Relaxed structures from a DFT study of S at the Σ13 (510)[001] symmetric tilt grain boundary in fcc Cu

They can include metastable forms and reference structures, such as a clean host or a free molecule. Learned potentials proposed many of the starting structures, and made any amorphous part.

A periodic cell (204 Cu and 1 S atoms), relaxed in r2SCAN with the first 36 atoms held:
205
Lattice="10.727 0 0 0 9.1162 0 0 0 24.288" pbc="T T T"
Cu 2.682 0.606 0
Cu 6.257 0.606 0
Cu 9.833 0.606 0
Cu 0.894 4.289 0
Cu 4.47 4.289 0
Cu 8.045 4.289 0
Cu 2.682 6.128 0
Cu 6.257 6.128 0
Cu 9.833 6.128 0
Cu 0.894 7.963 0
Cu 4.47 7.963 0
Cu 8.045 7.963 0
Cu 2.682 2.718 1.156
Cu 6.257 2.718 1.156
Cu 9.833 2.718 1.156
Cu 0.894 0.916 1.518
Cu 4.47 0.916 1.518
Cu 8.045 0.916 1.518
Cu 2.682 8.123 1.769
Cu 6.257 8.123 1.769
Cu 9.833 8.123 1.769
Cu 0.894 6.397 1.901
Cu 4.47 6.397 1.901
Cu 8.045 6.397 1.901
Cu 0.894 6.397 22.387
Cu 4.47 6.397 22.387
Cu 8.045 6.397 22.387
Cu 2.682 8.123 22.519
Cu 6.257 8.123 22.519
Cu 9.833 8.123 22.519
Cu 0.894 0.916 22.77
Cu 4.47 0.916 22.77
Cu 8.045 0.916 22.77
Cu 2.682 2.718 23.132
Cu 6.257 2.718 23.132
Cu 9.833 2.718 23.132
Cu 2.681 4.81 2.234
Cu 6.256 4.808 2.23
Cu 9.835 4.809 2.228
Cu 0.897 3.078 2.735
Cu 4.468 3.078 2.735
Cu 8.047 3.078 2.73
Cu 2.682 1.214 3.143
Cu 6.257 1.21 3.139
Cu 9.836 1.21 3.138
Cu 0.895 8.513 3.469
Cu 4.472 8.512 3.469
Cu 8.047 8.508 3.467
Cu 2.682 6.782 3.795
Cu 6.261 6.777 3.786
Cu 9.833 6.777 3.786
Cu 0.895 5.106 4.095
Cu 4.472 5.106 4.095
Cu 8.048 5.105 4.085
Cu 2.684 3.373 4.436
Cu 6.263 3.369 4.425
Cu 9.832 3.369 4.424
Cu 0.893 1.579 4.806
Cu 4.477 1.578 4.807
Cu 8.049 1.573 4.795
Cu 2.686 8.909 5.181
Cu 6.269 8.903 5.18
Cu 9.829 8.904 5.181
Cu 0.884 7.153 5.55
Cu 4.487 7.152 5.549
Cu 8.05 7.148 5.555
Cu 2.686 5.419 5.89
Cu 6.276 5.407 5.88
Cu 9.824 5.406 5.881
Cu 0.882 3.673 6.191
Cu 4.492 3.674 6.191
Cu 8.05 3.668 6.189
Cu 2.687 1.925 6.522
Cu 6.279 1.926 6.521
Cu 9.823 1.927 6.522
Cu 0.882 0.173 6.893
Cu 4.493 0.172 6.89
Cu 8.051 0.178 6.905
Cu 2.687 7.54 7.245
Cu 6.28 7.517 7.278
Cu 9.823 7.517 7.279
Cu 0.866 5.733 7.621
Cu 4.509 5.733 7.62
Cu 8.052 5.721 7.647
Cu 2.688 3.98 7.917
Cu 6.298 3.97 7.987
Cu 9.806 3.971 7.989
Cu 0.876 2.27 8.278
Cu 4.502 2.268 8.275
Cu 8.053 2.288 8.323
Cu 2.688 0.55 8.609
Cu 6.28 0.561 8.64
Cu 9.826 0.56 8.641
Cu 0.879 7.89 8.965
Cu 4.499 7.89 8.963
Cu 8.053 7.874 8.983
Cu 2.688 6.165 9.224
Cu 6.296 6.036 9.352
Cu 9.807 6.035 9.358
Cu 0.789 4.269 9.731
Cu 4.592 4.266 9.725
Cu 8.052 4.284 9.883
Cu 2.691 2.549 10.078
Cu 6.293 2.671 10.241
Cu 9.816 2.672 10.241
Cu 8.055 0.943 10.374
Cu 0.876 0.955 10.37
Cu 4.506 0.956 10.37
Cu 2.691 8.234 10.613
Cu 6.266 8.163 10.634
Cu 9.841 8.16 10.635
S 2.696 4.653 10.907
Cu 0.863 6.363 10.99
Cu 4.517 6.363 10.987
Cu 8.047 6.36 11.01
Cu 2.69 1.127 12.17
Cu 6.268 1.129 12.158
Cu 9.843 1.127 12.158
Cu 0.871 2.947 12.215
Cu 4.511 2.944 12.209
Cu 8.057 2.947 12.152
Cu 0.9 8.473 12.155
Cu 4.483 8.476 12.155
Cu 8.055 8.491 12.157
Cu 6.331 4.799 12.273
Cu 9.779 4.805 12.252
Cu 2.692 4.796 13.038
Cu 8.058 6.405 13.335
Cu 0.829 6.402 13.371
Cu 4.554 6.407 13.371
Cu 2.692 8.161 13.682
Cu 6.276 8.203 13.698
Cu 9.835 8.2 13.697
Cu 0.898 0.953 13.941
Cu 4.485 0.956 13.94
Cu 8.055 0.965 13.936
Cu 6.278 2.688 14.076
Cu 9.831 2.687 14.077
Cu 2.692 2.626 14.179
Cu 8.057 4.295 14.415
Cu 0.84 4.294 14.527
Cu 4.544 4.295 14.527
Cu 6.305 6.042 14.965
Cu 9.806 6.041 14.966
Cu 2.691 6.101 15.032
Cu 8.055 7.896 15.345
Cu 0.894 7.904 15.351
Cu 4.489 7.906 15.351
Cu 2.691 0.559 15.673
Cu 6.273 0.586 15.669
Cu 9.835 0.586 15.668
Cu 0.891 2.292 16.004
Cu 4.489 2.292 16.005
Cu 8.053 2.309 15.977
Cu 2.69 3.992 16.305
Cu 6.288 3.979 16.31
Cu 9.821 3.978 16.309
Cu 0.879 5.737 16.66
Cu 4.501 5.738 16.66
Cu 8.054 5.723 16.66
Cu 2.69 7.534 17.04
Cu 6.273 7.527 17.02
Cu 9.833 7.528 17.02
Cu 0.895 0.191 17.404
Cu 4.482 0.191 17.405
Cu 8.051 0.196 17.398
Cu 2.688 1.941 17.762
Cu 6.27 1.94 17.775
Cu 9.831 1.939 17.774
Cu 0.896 3.684 18.093
Cu 4.478 3.683 18.094
Cu 8.052 3.675 18.11
Cu 2.688 5.416 18.391
Cu 6.268 5.412 18.406
Cu 9.834 5.413 18.406
Cu 0.895 7.157 18.735
Cu 4.48 7.157 18.736
Cu 8.05 7.157 18.735
Cu 2.686 8.916 19.111
Cu 6.263 8.911 19.11
Cu 9.836 8.91 19.11
Cu 0.896 1.586 19.489
Cu 4.473 1.588 19.49
Cu 8.048 1.582 19.499
Cu 2.685 3.377 19.856
Cu 6.258 3.376 19.865
Cu 9.839 3.376 19.865
Cu 0.899 5.112 20.194
Cu 4.471 5.112 20.195
Cu 8.047 5.111 20.2
Cu 2.685 6.782 20.493
Cu 6.26 6.78 20.5
Cu 9.836 6.781 20.5
Cu 0.896 8.513 20.82
Cu 4.471 8.514 20.82
Cu 8.047 8.512 20.82
Cu 2.683 1.215 21.15
Cu 6.256 1.212 21.151
Cu 9.836 1.212 21.151
Cu 0.897 3.083 21.558
Cu 4.469 3.083 21.559
Cu 8.045 3.081 21.557
Cu 2.681 4.811 22.056
Cu 6.256 4.81 22.061
Cu 9.834 4.81 22.06

A periodic cell (203 Cu and 1 S atoms), relaxed in r2SCAN with the first 36 atoms held:
204
Lattice="10.727 0 0 0 9.1162 0 0 0 24.288" pbc="T T T"
Cu 2.682 0.606 0
Cu 6.257 0.606 0
Cu 9.833 0.606 0
Cu 0.894 4.289 0
Cu 4.47 4.289 0
Cu 8.045 4.289 0
Cu 2.682 6.128 0
Cu 6.257 6.128 0
Cu 9.833 6.128 0
Cu 0.894 7.963 0
Cu 4.47 7.963 0
Cu 8.045 7.963 0
Cu 2.682 2.718 1.156
Cu 6.257 2.718 1.156
Cu 9.833 2.718 1.156
Cu 0.894 0.916 1.518
Cu 4.47 0.916 1.518
Cu 8.045 0.916 1.518
Cu 2.682 8.123 1.769
Cu 6.257 8.123 1.769
Cu 9.833 8.123 1.769
Cu 0.894 6.397 1.901
Cu 4.47 6.397 1.901
Cu 8.045 6.397 1.901
Cu 0.894 6.397 22.387
Cu 4.47 6.397 22.387
Cu 8.045 6.397 22.387
Cu 2.682 8.123 22.519
Cu 6.257 8.123 22.519
Cu 9.833 8.123 22.519
Cu 0.894 0.916 22.77
Cu 4.47 0.916 22.77
Cu 8.045 0.916 22.77
Cu 2.682 2.718 23.132
Cu 6.257 2.718 23.132
Cu 9.833 2.718 23.132
Cu 2.681 4.811 2.24
Cu 6.258 4.81 2.246
Cu 9.833 4.811 2.241
Cu 0.896 3.081 2.743
Cu 4.47 3.08 2.745
Cu 8.047 3.08 2.743
Cu 2.683 1.214 3.153
Cu 6.258 1.212 3.152
Cu 9.834 1.213 3.152
Cu 0.894 8.514 3.483
Cu 4.471 8.514 3.485
Cu 8.047 8.514 3.485
Cu 2.683 6.786 3.807
Cu 6.26 6.787 3.806
Cu 9.833 6.786 3.807
Cu 0.896 5.115 4.111
Cu 4.47 5.117 4.109
Cu 8.049 5.117 4.109
Cu 2.683 3.382 4.447
Cu 6.26 3.38 4.444
Cu 9.836 3.382 4.447
Cu 0.895 1.589 4.822
Cu 4.472 1.585 4.824
Cu 8.049 1.585 4.822
Cu 2.684 8.913 5.207
Cu 6.261 8.914 5.211
Cu 9.836 8.913 5.207
Cu 0.898 7.159 5.586
Cu 4.479 7.159 5.589
Cu 8.043 7.159 5.59
Cu 2.685 5.419 5.92
Cu 6.262 5.42 5.916
Cu 9.838 5.419 5.918
Cu 0.898 3.684 6.226
Cu 4.475 3.69 6.214
Cu 8.049 3.691 6.215
Cu 2.687 1.952 6.548
Cu 6.262 1.954 6.545
Cu 9.836 1.952 6.548
Cu 0.899 0.203 6.92
Cu 4.473 0.199 6.928
Cu 8.051 0.198 6.928
Cu 2.693 7.524 7.303
Cu 6.262 7.529 7.327
Cu 9.834 7.524 7.302
Cu 0.901 5.726 7.687
Cu 4.479 5.73 7.684
Cu 8.049 5.73 7.685
Cu 2.689 3.992 8.023
Cu 6.262 3.998 8.025
Cu 9.837 3.993 8.026
Cu 0.9 2.316 8.349
Cu 4.478 2.326 8.327
Cu 8.05 2.326 8.327
Cu 6.264 0.598 8.646
Cu 2.682 0.595 8.656
Cu 9.846 0.595 8.657
Cu 0.901 7.886 8.945
Cu 4.459 7.898 8.992
Cu 8.072 7.899 8.993
Cu 2.696 6.034 9.386
Cu 6.265 6.035 9.391
Cu 9.836 6.035 9.388
Cu 0.9 4.306 9.886
Cu 4.477 4.307 9.89
Cu 8.051 4.306 9.891
Cu 2.692 2.715 10.227
Cu 6.264 2.715 10.229
Cu 9.838 2.714 10.229
Cu 0.901 0.989 10.408
Cu 4.484 0.987 10.366
Cu 8.047 0.989 10.367
Cu 2.688 8.209 10.636
Cu 6.266 8.199 10.602
Cu 9.843 8.208 10.638
Cu 0.905 6.367 10.981
Cu 4.478 6.398 10.988
Cu 8.053 6.4 10.987
Cu 2.748 1.208 12.147
Cu 6.265 1.161 12.146
Cu 9.786 1.205 12.147
Cu 0.903 3.024 12.147
Cu 4.5 3.005 12.145
Cu 8.033 3 12.144
Cu 2.713 4.823 12.143
Cu 6.27 4.836 12.135
Cu 9.82 4.82 12.134
S 0.905 8.431 12.146
Cu 4.512 8.511 12.148
Cu 8.021 8.513 12.15
Cu 0.901 6.371 13.314
Cu 4.483 6.396 13.302
Cu 8.054 6.397 13.302
Cu 2.689 8.205 13.656
Cu 6.266 8.197 13.694
Cu 9.847 8.208 13.657
Cu 0.904 0.989 13.887
Cu 4.484 0.989 13.926
Cu 8.048 0.99 13.927
Cu 2.695 2.718 14.062
Cu 6.266 2.718 14.058
Cu 9.839 2.716 14.062
Cu 0.903 4.307 14.406
Cu 4.481 4.308 14.403
Cu 8.054 4.306 14.4
Cu 2.696 6.033 14.905
Cu 6.268 6.031 14.9
Cu 9.837 6.034 14.907
Cu 0.902 7.883 15.348
Cu 4.459 7.898 15.297
Cu 8.072 7.899 15.297
Cu 2.685 0.596 15.634
Cu 6.266 0.6 15.644
Cu 9.844 0.595 15.634
Cu 0.902 2.317 15.942
Cu 4.479 2.327 15.965
Cu 8.05 2.328 15.965
Cu 2.692 3.992 16.269
Cu 6.265 3.996 16.267
Cu 9.839 3.992 16.268
Cu 0.902 5.723 16.606
Cu 4.48 5.73 16.607
Cu 8.05 5.73 16.607
Cu 2.694 7.523 16.986
Cu 6.264 7.53 16.958
Cu 9.833 7.523 16.987
Cu 0.899 0.204 17.368
Cu 4.476 0.2 17.362
Cu 8.052 0.2 17.362
Cu 2.688 1.95 17.744
Cu 6.262 1.952 17.747
Cu 9.837 1.951 17.743
Cu 0.899 3.682 18.069
Cu 4.475 3.69 18.079
Cu 8.049 3.69 18.078
Cu 2.687 5.418 18.371
Cu 6.262 5.42 18.373
Cu 9.839 5.418 18.371
Cu 0.899 7.159 18.701
Cu 4.481 7.161 18.698
Cu 8.042 7.161 18.699
Cu 2.686 8.913 19.082
Cu 6.261 8.913 19.078
Cu 9.836 8.913 19.082
Cu 0.897 1.586 19.468
Cu 4.471 1.584 19.47
Cu 8.048 1.585 19.469
Cu 2.683 3.38 19.843
Cu 6.26 3.379 19.845
Cu 9.836 3.38 19.844
Cu 0.895 5.115 20.178
Cu 4.47 5.117 20.18
Cu 8.048 5.117 20.18
Cu 2.686 6.786 20.481
Cu 6.258 6.786 20.483
Cu 9.833 6.787 20.481
Cu 0.897 8.514 20.805
Cu 4.471 8.513 20.804
Cu 8.046 8.514 20.804
Cu 2.682 1.213 21.137
Cu 6.258 1.212 21.137
Cu 9.835 1.212 21.137
Cu 0.894 3.078 21.544
Cu 4.47 3.079 21.544
Cu 8.046 3.079 21.544
Cu 2.681 4.81 22.048
Cu 6.255 4.809 22.044
Cu 9.832 4.81 22.049

A periodic cell (204 Cu and 1 S atoms), relaxed in r2SCAN with the first 36 atoms held:
205
Lattice="10.727 0 0 0 9.1162 0 0 0 24.288" pbc="T T T"
Cu 2.682 0.606 0
Cu 6.257 0.606 0
Cu 9.833 0.606 0
Cu 0.894 4.289 0
Cu 4.47 4.289 0
Cu 8.045 4.289 0
Cu 2.682 6.128 0
Cu 6.257 6.128 0
Cu 9.833 6.128 0
Cu 0.894 7.963 0
Cu 4.47 7.963 0
Cu 8.045 7.963 0
Cu 2.682 2.718 1.156
Cu 6.257 2.718 1.156
Cu 9.833 2.718 1.156
Cu 0.894 0.916 1.518
Cu 4.47 0.916 1.518
Cu 8.045 0.916 1.518
Cu 2.682 8.123 1.769
Cu 6.257 8.123 1.769
Cu 9.833 8.123 1.769
Cu 0.894 6.397 1.901
Cu 4.47 6.397 1.901
Cu 8.045 6.397 1.901
Cu 0.894 6.397 22.387
Cu 4.47 6.397 22.387
Cu 8.045 6.397 22.387
Cu 2.682 8.123 22.519
Cu 6.257 8.123 22.519
Cu 9.833 8.123 22.519
Cu 0.894 0.916 22.77
Cu 4.47 0.916 22.77
Cu 8.045 0.916 22.77
Cu 2.682 2.718 23.132
Cu 6.257 2.718 23.132
Cu 9.833 2.718 23.132
Cu 2.682 4.814 2.23
Cu 6.259 4.812 2.227
Cu 9.833 4.813 2.229
Cu 0.895 3.088 2.73
Cu 4.47 3.084 2.73
Cu 8.047 3.084 2.73
Cu 2.684 1.218 3.139
Cu 6.259 1.211 3.136
Cu 9.832 1.219 3.139
Cu 0.896 8.517 3.474
Cu 4.473 8.511 3.471
Cu 8.044 8.512 3.471
Cu 2.686 6.784 3.795
Cu 6.259 6.781 3.791
Cu 9.832 6.784 3.794
Cu 0.896 5.118 4.099
Cu 4.474 5.113 4.093
Cu 8.045 5.113 4.092
Cu 2.685 3.387 4.425
Cu 6.26 3.377 4.421
Cu 9.835 3.386 4.425
Cu 0.897 1.597 4.795
Cu 4.479 1.587 4.798
Cu 8.041 1.587 4.799
Cu 2.693 8.918 5.176
Cu 6.261 8.912 5.187
Cu 9.829 8.919 5.175
Cu 0.898 7.164 5.561
Cu 4.484 7.154 5.564
Cu 8.039 7.154 5.563
Cu 2.696 5.416 5.897
Cu 6.261 5.409 5.893
Cu 9.828 5.417 5.896
Cu 0.899 3.692 6.195
Cu 4.481 3.684 6.191
Cu 8.043 3.683 6.191
Cu 2.697 1.957 6.508
Cu 6.261 1.951 6.528
Cu 9.829 1.957 6.507
Cu 0.9 0.22 6.869
Cu 4.487 0.196 6.896
Cu 8.038 0.196 6.896
Cu 2.705 7.54 7.253
Cu 6.263 7.513 7.293
Cu 9.822 7.542 7.25
Cu 0.901 5.751 7.63
Cu 4.501 5.72 7.66
Cu 8.025 5.72 7.656
Cu 2.712 3.987 7.995
Cu 6.263 3.985 8.009
Cu 9.816 3.987 7.994
Cu 0.901 2.311 8.291
Cu 4.487 2.316 8.313
Cu 8.043 2.314 8.31
Cu 2.707 0.597 8.596
Cu 6.265 0.579 8.625
Cu 9.822 0.596 8.593
Cu 0.902 7.955 8.883
Cu 4.486 7.887 8.959
Cu 8.043 7.884 8.958
Cu 2.718 6.082 9.288
Cu 9.809 6.083 9.283
Cu 6.266 6.006 9.405
Cu 0.9 4.336 9.696
Cu 4.463 4.284 9.893
Cu 8.067 4.283 9.884
Cu 2.695 2.644 10.187
Cu 9.835 2.643 10.183
Cu 6.268 2.687 10.207
Cu 0.902 0.946 10.315
Cu 8.033 0.953 10.349
Cu 4.501 0.956 10.35
Cu 2.709 8.243 10.589
Cu 6.268 8.166 10.599
Cu 9.82 8.242 10.586
Cu 0.894 6.607 10.816
Cu 4.438 6.39 10.982
Cu 8.098 6.378 10.987
Cu 6.255 4.8 11.903
S 0.932 4.765 11.954
Cu 6.276 1.086 12.145
Cu 4.507 8.47 12.149
Cu 8.031 8.461 12.148
Cu 2.777 1.101 12.159
Cu 9.75 1.1 12.158
Cu 0.896 2.608 12.205
Cu 4.586 2.877 12.152
Cu 7.959 2.902 12.15
Cu 0.901 8.59 12.157
Cu 3.105 4.758 12.499
Cu 9.483 4.764 12.535
Cu 4.684 6.397 13.333
Cu 7.859 6.388 13.333
Cu 0.898 6.503 13.356
Cu 2.723 8.178 13.682
Cu 6.271 8.233 13.738
Cu 9.81 8.177 13.686
Cu 0.903 0.93 13.997
Cu 4.494 0.934 13.961
Cu 8.043 0.932 13.961
Cu 6.27 2.625 14.112
Cu 2.732 2.658 14.116
Cu 9.803 2.655 14.12
Cu 0.902 4.293 14.482
Cu 4.559 4.282 14.469
Cu 7.981 4.28 14.47
Cu 2.759 6.021 14.895
Cu 9.776 6.02 14.901
Cu 6.27 6.056 15.073
Cu 0.905 7.884 15.329
Cu 4.484 7.879 15.358
Cu 8.051 7.877 15.361
Cu 2.702 0.565 15.68
Cu 6.266 0.574 15.712
Cu 9.83 0.564 15.682
Cu 0.902 2.309 15.986
Cu 4.482 2.294 16.004
Cu 8.049 2.292 16.006
Cu 2.7 3.982 16.285
Cu 6.267 3.962 16.323
Cu 9.831 3.98 16.287
Cu 0.903 5.722 16.587
Cu 4.465 5.715 16.672
Cu 8.068 5.714 16.675
Cu 2.686 7.503 17.003
Cu 9.847 7.503 17.004
Cu 6.265 7.529 17.055
Cu 0.901 0.185 17.381
Cu 4.469 0.183 17.41
Cu 8.059 0.183 17.411
Cu 2.684 1.942 17.769
Cu 6.263 1.935 17.794
Cu 9.843 1.941 17.77
Cu 0.9 3.682 18.087
Cu 4.468 3.674 18.108
Cu 8.058 3.672 18.11
Cu 2.673 5.404 18.393
Cu 6.263 5.406 18.405
Cu 9.855 5.404 18.394
Cu 0.901 7.145 18.711
Cu 4.464 7.148 18.736
Cu 8.061 7.149 18.736
Cu 2.678 8.903 19.102
Cu 6.261 8.907 19.12
Cu 9.847 8.902 19.102
Cu 0.897 1.579 19.483
Cu 4.465 1.579 19.496
Cu 8.055 1.577 19.497
Cu 2.679 3.373 19.864
Cu 6.26 3.376 19.867
Cu 9.842 3.374 19.865
Cu 0.898 5.109 20.197
Cu 4.466 5.109 20.197
Cu 8.054 5.11 20.196
Cu 2.679 6.777 20.497
Cu 6.26 6.777 20.498
Cu 9.843 6.777 20.496
Cu 0.896 8.506 20.814
Cu 4.467 8.509 20.819
Cu 8.052 8.508 20.819
Cu 2.679 1.209 21.149
Cu 9.838 1.208 21.15
Cu 6.258 1.212 21.152
Cu 0.895 3.079 21.557
Cu 4.468 3.08 21.556
Cu 8.048 3.08 21.556
Cu 2.681 4.811 22.063
Cu 6.256 4.809 22.058
Cu 9.833 4.811 22.062

A periodic cell (203 Cu and 1 S atoms), relaxed in r2SCAN with the first 36 atoms held:
204
Lattice="10.727 0 0 0 9.1162 0 0 0 24.288" pbc="T T T"
Cu 2.682 0.606 0
Cu 6.257 0.606 0
Cu 9.833 0.606 0
Cu 0.894 4.289 0
Cu 4.47 4.289 0
Cu 8.045 4.289 0
Cu 2.682 6.128 0
Cu 6.257 6.128 0
Cu 9.833 6.128 0
Cu 0.894 7.963 0
Cu 4.47 7.963 0
Cu 8.045 7.963 0
Cu 2.682 2.718 1.156
Cu 6.257 2.718 1.156
Cu 9.833 2.718 1.156
Cu 0.894 0.916 1.518
Cu 4.47 0.916 1.518
Cu 8.045 0.916 1.518
Cu 2.682 8.123 1.769
Cu 6.257 8.123 1.769
Cu 9.833 8.123 1.769
Cu 0.894 6.397 1.901
Cu 4.47 6.397 1.901
Cu 8.045 6.397 1.901
Cu 0.894 6.397 22.387
Cu 4.47 6.397 22.387
Cu 8.045 6.397 22.387
Cu 2.682 8.123 22.519
Cu 6.257 8.123 22.519
Cu 9.833 8.123 22.519
Cu 0.894 0.916 22.77
Cu 4.47 0.916 22.77
Cu 8.045 0.916 22.77
Cu 2.682 2.718 23.132
Cu 6.257 2.718 23.132
Cu 9.833 2.718 23.132
Cu 2.681 4.809 2.238
Cu 6.256 4.808 2.239
Cu 9.834 4.809 2.237
Cu 0.895 3.076 2.742
Cu 4.47 3.076 2.742
Cu 8.047 3.077 2.739
Cu 6.258 1.21 3.147
Cu 9.835 1.21 3.146
Cu 2.682 1.21 3.151
Cu 0.895 8.513 3.479
Cu 4.471 8.512 3.48
Cu 8.046 8.51 3.478
Cu 2.681 6.784 3.8
Cu 6.26 6.781 3.798
Cu 9.833 6.781 3.797
Cu 0.895 5.11 4.102
Cu 4.471 5.11 4.102
Cu 8.047 5.109 4.099
Cu 2.684 3.375 4.442
Cu 6.264 3.372 4.438
Cu 9.831 3.372 4.438
Cu 0.894 1.578 4.818
Cu 4.476 1.577 4.819
Cu 8.048 1.577 4.813
Cu 2.685 8.902 5.204
Cu 6.266 8.905 5.198
Cu 9.832 8.907 5.198
Cu 0.89 7.153 5.572
Cu 4.48 7.152 5.572
Cu 8.05 7.151 5.574
Cu 2.686 5.421 5.902
Cu 6.269 5.412 5.902
Cu 9.83 5.411 5.902
Cu 0.888 3.679 6.2
Cu 4.485 3.681 6.201
Cu 8.049 3.678 6.211
Cu 2.687 1.932 6.533
Cu 6.27 1.936 6.538
Cu 9.83 1.936 6.539
Cu 0.89 0.178 6.916
Cu 4.484 0.176 6.915
Cu 8.05 0.185 6.922
Cu 2.687 7.521 7.3
Cu 6.273 7.518 7.299
Cu 9.828 7.52 7.3
Cu 0.884 5.73 7.657
Cu 4.49 5.73 7.658
Cu 8.05 5.722 7.671
Cu 2.688 3.984 7.955
Cu 6.272 3.981 8.015
Cu 9.831 3.981 8.015
Cu 0.889 2.291 8.302
Cu 4.489 2.29 8.301
Cu 8.052 2.305 8.328
Cu 2.688 0.575 8.638
Cu 6.272 0.572 8.652
Cu 9.831 0.571 8.652
Cu 0.891 7.882 8.985
Cu 4.486 7.883 8.984
Cu 8.051 7.881 8.995
Cu 2.687 6.076 9.325
Cu 6.281 6.03 9.377
Cu 9.821 6.03 9.376
Cu 0.864 4.285 9.794
Cu 4.514 4.283 9.794
Cu 8.052 4.29 9.886
Cu 2.689 2.622 10.145
Cu 6.272 2.698 10.236
Cu 9.837 2.698 10.236
Cu 0.89 0.967 10.372
Cu 4.49 0.969 10.372
Cu 8.055 0.972 10.376
Cu 2.689 8.216 10.621
Cu 6.265 8.174 10.639
Cu 9.841 8.172 10.637
Cu 0.862 6.371 10.999
Cu 4.51 6.373 10.997
Cu 8.052 6.368 11.011
S 2.695 4.668 11.353
Cu 6.258 1.152 12.148
Cu 9.854 1.151 12.148
Cu 8.058 2.967 12.138
Cu 2.688 1.132 12.164
Cu 0.904 2.993 12.182
Cu 4.478 2.987 12.174
Cu 0.901 8.487 12.154
Cu 4.478 8.492 12.154
Cu 8.056 8.512 12.151
Cu 6.322 4.818 12.293
Cu 9.787 4.827 12.3
Cu 8.052 6.425 13.331
Cu 0.875 6.404 13.352
Cu 4.515 6.41 13.353
Cu 2.692 8.177 13.677
Cu 6.27 8.216 13.682
Cu 9.839 8.21 13.682
Cu 0.906 0.985 13.923
Cu 4.477 0.99 13.921
Cu 8.055 0.996 13.919
Cu 6.261 2.723 14.05
Cu 2.691 2.68 14.133
Cu 9.85 2.723 14.051
Cu 8.055 4.307 14.4
Cu 0.891 4.308 14.475
Cu 4.495 4.309 14.473
Cu 6.28 6.04 14.926
Cu 9.831 6.037 14.921
Cu 2.694 6.054 14.95
Cu 0.905 7.909 15.323
Cu 4.479 7.911 15.325
Cu 8.054 7.911 15.324
Cu 6.267 0.603 15.646
Cu 9.841 0.602 15.645
Cu 2.692 0.581 15.657
Cu 0.899 2.316 15.98
Cu 4.482 2.316 15.98
Cu 8.053 2.326 15.959
Cu 2.691 4 16.282
Cu 6.279 3.991 16.288
Cu 9.83 3.99 16.287
Cu 0.894 5.739 16.623
Cu 4.487 5.74 16.624
Cu 8.056 5.734 16.619
Cu 2.691 7.532 17.007
Cu 6.268 7.532 16.991
Cu 9.84 7.532 16.989
Cu 0.9 0.2 17.378
Cu 4.479 0.2 17.38
Cu 8.051 0.205 17.376
Cu 2.689 1.951 17.755
Cu 6.267 1.952 17.754
Cu 9.836 1.951 17.752
Cu 0.9 3.691 18.084
Cu 4.475 3.693 18.085
Cu 8.052 3.688 18.091
Cu 2.688 5.421 18.382
Cu 6.266 5.422 18.38
Cu 9.837 5.422 18.381
Cu 0.898 7.161 18.712
Cu 4.477 7.16 18.714
Cu 8.051 7.163 18.711
Cu 2.686 8.917 19.096
Cu 6.263 8.915 19.091
Cu 9.837 8.915 19.089
Cu 0.896 1.587 19.476
Cu 4.474 1.589 19.477
Cu 8.048 1.588 19.479
Cu 2.685 3.382 19.851
Cu 6.259 3.381 19.853
Cu 9.838 3.382 19.853
Cu 0.897 5.118 20.186
Cu 4.473 5.117 20.186
Cu 8.047 5.117 20.186
Cu 2.686 6.785 20.488
Cu 6.261 6.786 20.488
Cu 9.835 6.786 20.487
Cu 0.896 8.514 20.81
Cu 4.472 8.515 20.81
Cu 8.048 8.515 20.809
Cu 2.683 1.215 21.143
Cu 6.259 1.214 21.142
Cu 9.835 1.214 21.142
Cu 8.046 3.082 21.55
Cu 0.896 3.083 21.55
Cu 4.47 3.082 21.55
Cu 2.681 4.811 22.051
Cu 6.256 4.811 22.052
Cu 9.833 4.811 22.051
